Relaxed structures from a DFT study of Cu on Ga's site at the Ga core of the 30° Shockley partial in GaAs (F-43m)

They can include metastable forms and reference structures, such as a clean host or a free molecule. Learned potentials proposed many of the starting structures, and made any amorphous part.

The defect in the dipole's cell (As288CuGa287, charge -1, net moment 1 μB), relaxed in r2SCAN:
576
Lattice="21.4436 -19.6645 0.9696 20.3312 19.6645 -0.8532 0 0 16.0337" pbc="T T T"
As 12.496 9.421 -0.372
Ga 28.725 10.22 -0.282
As 17.197 6.136 -0.189
As 24.153 6.118 -0.153
Ga 19.519 6.943 -0.155
Ga 26.46 6.931 -0.203
As 19.491 9.395 -0.168
As 26.428 9.384 -0.207
Ga 14.831 10.234 -0.242
Ga 21.807 10.207 -0.159
As 14.855 12.689 -0.228
Ga 17.262 3.685 -0.122
Ga 24.222 3.665 -0.099
As 21.808 12.661 -0.123
Ga 17.184 13.496 -0.135
Ga 24.116 13.476 -0.149
As 24.141 15.931 -0.073
Ga 22.027 0.396 0.042
As 17.253 15.948 -0.042
Ga 19.577 16.772 -0.019
As 12.97 -0.455 0.141
Ga 15.215 0.417 0.05
Ga 26.86 -2.866 0.226
As 31.705 -3.526 0.34
Ga 12.988 -2.917 0.288
Ga 10.731 -6.308 0.473
Ga 31.619 -5.989 0.455
As 10.759 -3.897 0.479
As 8.394 -7.01 0.599
Ga 6.102 -2.9 0.723
Cu 33.999 -2.813 0.846
As 6.142 -0.425 0.862
Ga 3.903 0.444 0.971
As 41.224 -0.427 1.107
Ga 38.926 0.397 1.172
As 4.221 2.887 1.208
Ga 6.582 3.694 1.267
As 34.16 -0.469 1.39
As 6.64 6.152 1.366
Ga 34.489 3.739 1.523
As 34.526 6.184 1.547
Ga 8.986 6.948 1.55
Ga 11.334 10.298 1.598
As 11.428 2.814 1.68
As 32.193 2.985 1.688
As 13.69 6.138 1.714
Ga 29.911 6.989 1.678
As 29.893 9.431 1.699
As 9.585 -0.621 1.766
Ga 13.744 3.682 1.793
As 27.624 6.129 1.793
Ga 16.019 6.955 1.799
As 16.003 9.41 1.775
As 22.964 9.387 1.841
Ga 18.329 10.218 1.834
Ga 25.273 10.199 1.806
As 25.266 12.651 1.837
As 18.434 2.857 1.906
As 25.385 2.85 1.909
Ga 20.748 3.67 1.917
Ga 27.685 3.671 1.852
As 20.682 6.122 1.858
Ga 22.996 6.934 1.852
As 18.343 12.672 1.87
Ga 20.66 13.488 1.893
As 23.22 -0.423 2.044
As 30.055 -0.407 1.959
Ga 25.525 0.395 2.004
As 20.714 15.944 1.979
Ga 23.027 16.774 1.961
As 16.277 -0.415 2.111
Ga 11.767 0.4 2.074
Ga 18.577 0.408 2.066
As 18.73 -16.798 2.222
Ga 21.037 -15.962 2.183
As 21.041 -3.687 2.187
Ga 16.409 -2.868 2.216
Ga 23.355 -2.874 2.186
Ga 30.4 -2.834 2.249
As 21.105 -13.505 2.257
Ga 16.497 -12.675 2.321
Ga 23.424 -12.685 2.263
As 16.501 -10.223 2.34
As 23.449 -10.228 2.288
Ga 18.81 -9.408 2.293
Ga 25.775 -9.411 2.327
As 18.788 -6.955 2.274
As 25.769 -6.955 2.298
Ga 21.1 -6.14 2.255
As 14.117 -3.705 2.308
As 28.058 -3.672 2.27
Ga 14.156 -6.16 2.354
Ga 28.098 -6.126 2.359
Ga 9.558 -3.01 2.41
Ga 32.198 0.636 2.384
As 30.457 -10.241 2.472
Ga 11.877 -9.446 2.472
As 11.863 -7.001 2.499
As 32.8 -6.89 2.495
Ga 7.236 -6.202 2.618
Ga 35.137 -6.058 2.709
As 7.254 -3.757 2.672
Ga 7.496 0.418 2.749
As 35.205 -3.587 2.76
Ga 37.549 -2.887 2.953
As 2.836 -0.424 2.98
Ga 0.549 0.418 3.042
As 37.792 -0.429 3.168
Ga 35.503 0.383 3.26
As 7.797 2.832 3.26
As 35.621 2.869 3.485
Ga 10.171 3.597 3.605
As 10.166 6.083 3.587
Ga 33.38 6.984 3.571
As 12.494 9.426 3.631
Ga 31.086 3.838 3.699
As 31.051 6.256 3.687
Ga 12.494 6.95 3.689
Ga 28.739 10.22 3.723
As 14.927 2.857 3.841
As 28.842 2.855 3.845
As 17.192 6.128 3.819
Ga 26.468 6.943 3.802
As 19.493 9.394 3.839
As 26.435 9.395 3.799
Ga 21.81 10.209 3.849
Ga 14.824 10.251 3.755
As 14.841 12.72 3.77
As 21.919 2.851 3.93
Ga 17.254 3.675 3.889
Ga 24.224 3.666 3.907
As 24.162 6.121 3.853
Ga 19.515 6.94 3.854
As 21.821 12.666 3.884
Ga 17.18 13.498 3.876
Ga 24.133 13.486 3.859
As 24.185 15.946 3.933
Ga 22.064 0.4 4.038
Ga 28.919 0.371 3.976
As 17.251 15.95 3.983
Ga 19.571 16.776 4.002
As 19.767 -0.419 4.06
As 26.629 -0.425 4.054
Ga 15.057 0.413 4.084
As 22.185 -16.783 4.18
Ga 17.582 -15.964 4.245
Ga 24.511 -15.951 4.188
As 17.577 -3.691 4.216
As 24.532 -3.692 4.213
Ga 19.879 -2.871 4.182
Ga 26.855 -2.87 4.238
As 12.733 -0.434 4.197
As 17.642 -13.504 4.308
As 24.585 -13.496 4.27
Ga 19.95 -12.684 4.27
Ga 26.917 -12.678 4.329
As 19.966 -10.227 4.295
As 26.954 -10.218 4.345
Ga 22.282 -9.41 4.289
As 15.327 -6.966 4.343
As 22.266 -6.956 4.268
Ga 17.631 -6.143 4.28
Ga 24.588 -6.145 4.287
Ga 12.941 -2.884 4.3
As 13.05 -10.244 4.445
Ga 15.349 -9.415 4.357
Ga 29.29 -9.392 4.448
As 29.307 -6.922 4.392
As 31.676 -3.564 4.364
Ga 10.672 -6.144 4.491
Ga 31.643 -6.041 4.471
As 10.638 -3.663 4.502
As 8.386 -6.995 4.607
Ga 6.171 -2.902 4.725
Ga 34.076 -2.834 4.809
As 6.419 -0.437 4.82
Ga 4.091 0.417 4.942
Ga 32.255 0.648 4.866
As 41.16 -0.423 5.139
Ga 38.87 0.416 5.213
As 4.25 2.875 5.206
As 34.381 -0.423 5.299
Ga 6.596 3.682 5.261
As 6.649 6.143 5.363
Ga 34.511 3.753 5.505
As 34.535 6.194 5.558
Ga 8.988 6.941 5.552
Ga 11.332 10.272 5.612
As 11.385 2.79 5.711
As 32.229 2.974 5.651
As 13.677 6.122 5.724
Ga 29.906 6.999 5.717
As 29.891 9.438 5.72
Ga 13.723 3.658 5.809
Ga 27.675 3.677 5.831
As 27.619 6.134 5.802
Ga 16.009 6.947 5.802
As 15.996 9.408 5.772
As 22.964 9.384 5.849
Ga 18.326 10.211 5.838
Ga 25.273 10.194 5.815
As 18.44 2.856 5.91
As 25.377 2.851 5.919
Ga 20.752 3.669 5.923
As 20.685 6.121 5.864
Ga 22.997 6.932 5.856
As 25.261 12.645 5.851
As 18.346 12.666 5.872
Ga 20.665 13.486 5.895
As 30.241 -0.352 5.95
Ga 18.594 0.407 6.037
Ga 25.486 0.396 6.044
As 20.726 15.942 5.981
Ga 23.038 16.78 5.957
As 16.302 -0.42 6.057
As 23.193 -0.425 6.072
As 18.72 -16.785 6.236
Ga 21.033 -15.956 6.197
As 21.039 -3.688 6.202
Ga 16.41 -2.873 6.208
Ga 23.353 -2.876 6.198
As 21.103 -13.5 6.267
Ga 16.504 -12.669 6.328
Ga 23.422 -12.675 6.273
As 23.452 -10.22 6.297
Ga 18.812 -9.406 6.305
Ga 25.779 -9.403 6.338
As 18.787 -6.953 6.288
As 25.779 -6.946 6.307
Ga 14.161 -6.164 6.349
Ga 21.099 -6.14 6.267
As 14.118 -3.71 6.285
As 28.083 -3.657 6.275
Ga 30.419 -2.788 6.292
Ga 11.625 0.389 6.271
As 16.504 -10.218 6.354
Ga 11.877 -9.448 6.448
As 11.866 -7.006 6.441
Ga 28.112 -6.117 6.37
As 30.454 -10.249 6.48
As 32.794 -6.92 6.525
Ga 7.23 -6.215 6.637
Ga 9.525 -3.009 6.628
As 7.228 -3.774 6.718
Ga 35.136 -6.134 6.756
As 35.179 -3.678 6.867
As 2.875 -0.417 6.92
Ga 37.53 -2.879 6.962
Ga 0.584 0.419 7.001
Ga 7.351 0.437 6.95
As 37.709 -0.418 7.213
As 9.517 -0.614 7.257
As 7.758 2.856 7.288
Ga 35.409 0.438 7.354
As 35.601 2.898 7.5
Ga 10.148 3.611 7.628
As 10.155 6.089 7.6
Ga 33.372 6.989 7.581
As 12.495 9.414 7.644
Ga 31.088 3.722 7.687
As 31.07 6.177 7.687
Ga 12.49 6.943 7.7
Ga 28.725 10.219 7.736
As 14.948 2.855 7.847
As 28.815 2.879 7.843
As 17.197 6.135 7.821
Ga 26.46 6.932 7.814
As 19.492 9.393 7.846
As 26.428 9.384 7.81
Ga 14.832 10.221 7.77
As 14.858 12.679 7.792
Ga 29.005 0.431 7.916
As 21.914 2.849 7.942
Ga 17.262 3.684 7.891
Ga 24.22 3.666 7.917
As 24.153 6.119 7.864
Ga 19.519 6.941 7.86
Ga 21.808 10.205 7.857
As 21.81 12.66 7.893
Ga 17.19 13.488 7.879
Ga 24.118 13.476 7.868
As 24.143 15.93 7.946
As 26.7 -0.413 8.031
As 17.254 15.942 7.976
Ga 19.583 16.774 8.003
As 19.722 -0.417 8.078
Ga 15.215 0.417 8.066
Ga 22.026 0.397 8.058
As 22.194 -16.784 8.182
Ga 24.521 -15.954 8.187
As 17.558 -3.686 8.226
As 24.543 -3.685 8.218
Ga 19.864 -2.868 8.19
Ga 26.869 -2.862 8.243
As 12.97 -0.455 8.158
Ga 17.578 -15.963 8.262
As 17.639 -13.504 8.32
As 24.588 -13.499 8.27
Ga 19.948 -12.684 8.281
Ga 26.922 -12.691 8.332
As 19.969 -10.227 8.304
Ga 22.285 -9.409 8.299
As 22.272 -6.954 8.276
Ga 17.618 -6.141 8.29
Ga 24.595 -6.139 8.295
Ga 12.988 -2.917 8.305
As 26.953 -10.228 8.353
Ga 15.337 -9.415 8.367
As 15.312 -6.962 8.355
As 29.298 -6.932 8.407
As 31.645 -3.583 8.4
As 13.028 -10.224 8.455
Ga 29.287 -9.404 8.459
Ga 10.731 -6.308 8.491
Ga 31.631 -6.062 8.497
As 10.759 -3.898 8.496
As 8.394 -7.01 8.617
Ga 6.103 -2.901 8.741
Ga 34.004 -2.813 8.877
As 6.142 -0.426 8.88
Ga 3.902 0.443 8.99
As 41.225 -0.426 9.124
Ga 38.93 0.404 9.192
As 4.219 2.885 9.226
As 34.17 -0.374 9.321
Ga 6.58 3.69 9.285
As 6.637 6.147 9.384
Ga 34.489 3.735 9.543
As 34.526 6.18 9.566
Ga 8.982 6.937 9.568
Ga 11.331 10.261 9.624
As 11.427 2.812 9.697
As 32.19 2.983 9.703
As 13.69 6.134 9.731
Ga 29.91 6.989 9.698
As 29.892 9.43 9.718
As 9.584 -0.621 9.784
Ga 13.743 3.679 9.809
As 27.623 6.129 9.81
Ga 16.021 6.945 9.812
As 16.005 9.396 9.786
Ga 18.33 10.212 9.848
Ga 25.273 10.199 9.822
As 18.432 2.858 9.922
As 25.382 2.851 9.926
Ga 20.747 3.67 9.933
Ga 27.682 3.671 9.869
As 20.681 6.122 9.874
Ga 22.995 6.933 9.868
As 22.964 9.386 9.858
As 18.347 12.665 9.884
As 25.266 12.651 9.854
Ga 20.663 13.485 9.908
As 30.045 -0.415 9.975
Ga 25.52 0.397 10.023
As 20.713 15.941 9.998
Ga 23.026 16.773 9.979
As 16.277 -0.414 10.128
As 23.217 -0.423 10.06
Ga 11.767 0.399 10.091
Ga 18.576 0.409 10.082
As 18.728 -16.795 10.241
Ga 21.038 -15.962 10.202
As 21.039 -3.688 10.201
Ga 16.408 -2.868 10.232
Ga 23.352 -2.874 10.2
As 21.105 -13.506 10.274
Ga 16.497 -12.677 10.34
Ga 23.424 -12.686 10.28
As 23.449 -10.229 10.305
Ga 18.809 -9.409 10.31
Ga 25.774 -9.413 10.345
As 18.787 -6.956 10.291
As 25.767 -6.957 10.316
Ga 21.099 -6.141 10.27
As 14.116 -3.705 10.325
As 28.053 -3.679 10.292
Ga 30.383 -2.83 10.34
As 16.501 -10.225 10.358
Ga 14.156 -6.16 10.372
Ga 28.096 -6.134 10.386
Ga 9.559 -3.01 10.427
Ga 32.174 0.641 10.415
As 30.45 -10.254 10.493
Ga 11.877 -9.447 10.493
As 11.863 -7.002 10.518
As 32.795 -6.931 10.539
Ga 7.236 -6.203 10.635
As 7.254 -3.757 10.69
Ga 35.141 -6.151 10.758
Ga 7.495 0.416 10.766
As 35.185 -3.698 10.867
Ga 37.542 -2.904 10.964
As 2.832 -0.426 10.998
Ga 0.543 0.415 11.064
As 37.79 -0.449 11.179
Ga 35.502 0.341 11.301
As 7.796 2.83 11.277
As 35.613 2.838 11.499
Ga 10.169 3.592 11.623
As 10.164 6.076 11.606
Ga 33.381 6.974 11.593
Ga 31.085 3.831 11.718
As 31.051 6.25 11.706
Ga 12.493 6.938 11.709
As 12.495 9.409 11.657
Ga 28.738 10.22 11.741
As 17.191 6.127 11.837
Ga 26.467 6.943 11.819
As 26.433 9.395 11.817
Ga 14.832 10.214 11.777
As 14.858 12.664 11.795
As 14.927 2.857 11.858
As 21.918 2.851 11.947
As 28.839 2.852 11.861
Ga 17.254 3.674 11.907
Ga 24.222 3.666 11.925
As 24.16 6.121 11.87
Ga 19.514 6.939 11.871
As 19.492 9.393 11.857
Ga 21.809 10.209 11.866
As 21.82 12.665 11.901
Ga 17.182 13.485 11.889
Ga 24.132 13.485 11.875
As 24.185 15.945 11.95
Ga 28.914 0.368 12.001
As 17.233 15.936 12
Ga 19.556 16.768 12.017
As 19.766 -0.419 12.077
As 26.623 -0.428 12.069
Ga 15.057 0.413 12.102
Ga 22.062 0.4 12.056
As 22.181 -16.787 12.2
Ga 24.508 -15.954 12.207
As 17.576 -3.692 12.233
As 24.521 -3.695 12.226
Ga 19.878 -2.871 12.198
As 12.733 -0.434 12.215
Ga 17.572 -15.978 12.266
As 17.636 -13.516 12.326
As 24.582 -13.499 12.288
Ga 19.945 -12.69 12.287
Ga 26.914 -12.683 12.347
As 19.962 -10.232 12.312
Ga 22.278 -9.414 12.306
As 22.261 -6.96 12.284
Ga 17.63 -6.145 12.297
Ga 24.583 -6.148 12.305
Ga 12.941 -2.884 12.318
Ga 26.84 -2.874 12.258
As 26.949 -10.223 12.363
Ga 15.348 -9.419 12.374
As 15.327 -6.968 12.361
As 29.298 -6.932 12.416
As 31.654 -3.584 12.419
As 13.05 -10.251 12.464
Ga 29.284 -9.401 12.47
Ga 10.672 -6.144 12.508
Ga 31.634 -6.062 12.51
As 10.639 -3.663 12.52
As 8.385 -6.995 12.624
Ga 6.171 -2.902 12.742
As 6.417 -0.438 12.837
Ga 34.052 -2.892 12.92
Ga 32.255 0.617 12.901
Ga 4.089 0.416 12.96
As 41.146 -0.43 13.157
Ga 38.848 0.395 13.246
As 4.248 2.873 13.223
As 34.375 -0.466 13.331
Ga 6.595 3.68 13.278
As 6.647 6.141 13.38
Ga 34.509 3.721 13.53
As 34.535 6.171 13.577
Ga 8.986 6.939 13.57
Ga 11.328 10.274 13.63
As 11.386 2.789 13.729
As 32.224 2.953 13.667
As 13.678 6.119 13.745
Ga 29.905 6.997 13.734
As 29.89 9.436 13.736
Ga 13.724 3.657 13.828
Ga 27.674 3.676 13.849
As 27.618 6.133 13.818
Ga 16.011 6.942 13.825
As 15.999 9.398 13.8
Ga 25.271 10.194 13.832
As 25.376 2.85 13.935
As 18.439 2.857 13.929
Ga 20.752 3.669 13.941
As 20.683 6.122 13.882
Ga 22.996 6.932 13.874
As 22.962 9.385 13.866
Ga 18.326 10.211 13.857
As 25.259 12.645 13.868
As 18.344 12.665 13.893
Ga 20.662 13.485 13.912
As 30.23 -0.38 13.962
As 20.722 15.94 13.994
Ga 23.034 16.779 13.971
As 16.302 -0.421 14.075
As 23.193 -0.426 14.088
Ga 18.594 0.408 14.055
Ga 25.487 0.394 14.064
Ga 21.022 -15.964 14.216
As 21.036 -3.69 14.218
Ga 16.411 -2.873 14.225
Ga 23.349 -2.877 14.215
As 18.708 -16.802 14.257
As 21.097 -13.507 14.285
Ga 16.5 -12.679 14.346
Ga 23.416 -12.681 14.291
As 23.446 -10.225 14.314
Ga 18.809 -9.411 14.322
As 18.785 -6.957 14.305
As 25.769 -6.952 14.323
Ga 21.097 -6.143 14.284
As 14.119 -3.71 14.303
As 28.055 -3.663 14.285
Ga 11.625 0.388 14.288
As 16.501 -10.226 14.371
Ga 25.773 -9.408 14.356
Ga 14.161 -6.164 14.365
Ga 28.098 -6.12 14.391
Ga 30.393 -2.823 14.366
As 30.452 -10.253 14.499
Ga 11.877 -9.45 14.465
As 11.866 -7.007 14.457
As 32.796 -6.924 14.55
Ga 9.524 -3.008 14.645
Ga 7.229 -6.215 14.654
Ga 35.148 -6.132 14.748
As 7.228 -3.774 14.735
As 2.872 -0.418 14.936
As 35.129 -3.717 14.972
Ga 37.47 -2.925 14.982
Ga 0.578 0.415 15.017
Ga 7.351 0.438 14.966
As 37.691 -0.452 15.241
As 9.517 -0.614 15.273
As 7.759 2.857 15.305
Ga 35.38 0.367 15.433
As 35.588 2.855 15.53
Ga 10.149 3.613 15.645
As 10.156 6.091 15.617
Ga 33.373 6.985 15.595
Ga 31.089 3.717 15.704
As 31.071 6.173 15.702
Ga 12.49 6.949 15.718
Ga 29.015 0.43 15.935
As 14.949 2.856 15.865
As 28.815 2.877 15.859
As 26.706 -0.415 16.047
As 21.914 2.848 15.959
As 19.723 -0.417 16.095
As 22.192 -16.788 16.197
Ga 24.518 -15.956 16.203
As 17.56 -3.687 16.244
As 24.536 -3.687 16.236
Ga 19.865 -2.869 16.208
Ga 17.562 -15.981 16.283
As 17.632 -13.517 16.338
As 24.587 -13.5 16.287
Ga 19.942 -12.692 16.299
Ga 26.921 -12.69 16.348
As 19.965 -10.233 16.321
Ga 22.281 -9.413 16.316
As 22.268 -6.957 16.293
Ga 17.618 -6.142 16.307
Ga 24.59 -6.141 16.312
As 26.952 -10.228 16.369
Ga 15.337 -9.416 16.382
As 15.312 -6.963 16.372
As 29.3 -6.926 16.418
As 13.029 -10.227 16.47
Ga 29.285 -9.395 16.473
